Relaxed crystal structures

LaSnSe3 (P21/c), relaxed in r2SCAN+rVV10:
{"group": "P2_1/c", "cell": {"a": 7.238, "b": 8.009, "c": 11.766, "beta": 123.43}, "sites": [["La", "4e", 0.2113, 0.1262, 0.2527], ["Sn", "4e", 0.1661, 0.6103, 0.0782], ["Se", "4e", 0.0891, 0.1628, 0.931], ["Se", "4e", 0.3037, 0.6951, 0.931], ["Se", "4e", 0.4536, 0.039, 0.7923]]}

YSiSe3 (P21/c), relaxed in r2SCAN+rVV10:
{"group": "P2_1/c", "cell": {"a": 6.725, "b": 7.473, "c": 11.434, "beta": 123.15}, "sites": [["Y", "4e", 0.2063, 0.1247, 0.2509], ["Si", "4e", 0.1433, 0.6025, 0.0647], ["Se", "4e", 0.082, 0.1745, 0.9295], ["Se", "4e", 0.2823, 0.6925, 0.9336], ["Se", "4e", 0.4187, 0.0262, 0.769]]}

PbLaSe3 (P21/c), relaxed in r2SCAN+rVV10:
{"group": "P2_1/c", "cell": {"a": 7.167, "b": 7.644, "c": 11.992, "beta": 114.69}, "sites": [["La", "4e", 0.02, 0.0916, 0.1828], ["Pb", "4e", 0.3352, 0.5676, 0.1009], ["Se", "4e", 0.0499, 0.2531, 0.9525], ["Se", "4e", 0.3122, 0.6579, 0.8633], ["Se", "4e", 0.3472, 0.1307, 0.807]]}

AcSnSe3 (P21/c), relaxed in r2SCAN+rVV10:
{"group": "P2_1/c", "cell": {"a": 7.371, "b": 8.252, "c": 11.933, "beta": 123.96}, "sites": [["Ac", "4e", 0.2114, 0.1267, 0.2526], ["Sn", "4e", 0.1635, 0.6081, 0.0783], ["Se", "4e", 0.0863, 0.1684, 0.9337], ["Se", "4e", 0.3037, 0.6947, 0.9366], ["Se", "4e", 0.4462, 0.0316, 0.7941]]}
